Computed properties of MgAuSn2 (Cmcm)

This crystal was built from MgIrSn2 (Cmcm; itself a constructed crystal) by replacing Ir by Au.

Method
Structure relaxed by r2SCAN in the program VASP. Also run on that structure: the hybrid HSE06 (VASP). Relaxed separately: PBEsol (VASP) and the machine-learned potential PET-OMat-S.

Computing times, on virtual CPUs of a shared Intel Xeon server
Method | k-points | One run
r2SCAN (VASP) | 10×10×5 | not given
r2SCAN (GPAW) | 10×10×5 | 4.7 min on 8 CPUs
PBEsol (VASP) | 10×10×5 | not given
revTPSS (VASP) | 10×10×5 | not given
HSE06 (VASP) | 8×8×4 | not given
HSEsol (VASP) | 8×8×4 | not given
PET-OMat-S | n/a | under 1 s on 1 CPU
One run is the wall time to compute the 8-atom cell from scratch, at fixed geometry with those k-points, plus any analysis of its bands, orbitals and charges, which differs between methods. HSE06 (VASP) takes its exact exchange from every second k-point along each axis. HSEsol (VASP) takes its exact exchange from every second k-point along each axis.

A machine-learned potential finds that this structure, once disturbed, distorts and gains at least 28 meV per atom. HSE06 tends to make a metal's bands too wide and its moments too large, so a GGA is often nearer to measurement. The density of states is a broadened average over interpolated bands, and can be 20% or more from the value at the Fermi level itself.

Structure
The crystal is orthorhombic (Cmcm). Its primitive cell in POSCAR format:
MgAuSn2
1.0
0 -5.1698 -2.0908
0 5.1698 -2.0908
8.6149 0 0
Mg Sn Au
2 4 2
Direct
0.9478 0.0522 0.25
0.0522 0.9478 0.75
0.6379 0.3621 0.0527
0.3621 0.6379 0.9473
0.3621 0.6379 0.5527
0.6379 0.3621 0.4473
0.2547 0.7453 0.25
0.7453 0.2547 0.75

Stability
At 0 K, PET-OMat-S finds almost no stiffness against one strain.

Properties
Property | Method and value
Formation energy (eV/atom) | r2SCAN gives −0.102, PBEsol gives −0.214, PET-OMat-S gives −0.180
Volume per atom (Å³) | r2SCAN gives 23.28, PBEsol gives 22.92, PET-OMat-S gives 23.96
Density of states at E_F (states/eV per atom) | r2SCAN gives 0.39, HSE06 gives 0.32, PBEsol gives 0.41

It has no band gap in r2SCAN. It has none in HSE06 or HSEsol either. VdW-DF2 in the program VASP has no result, as its relaxation didn't settle in 14 steps.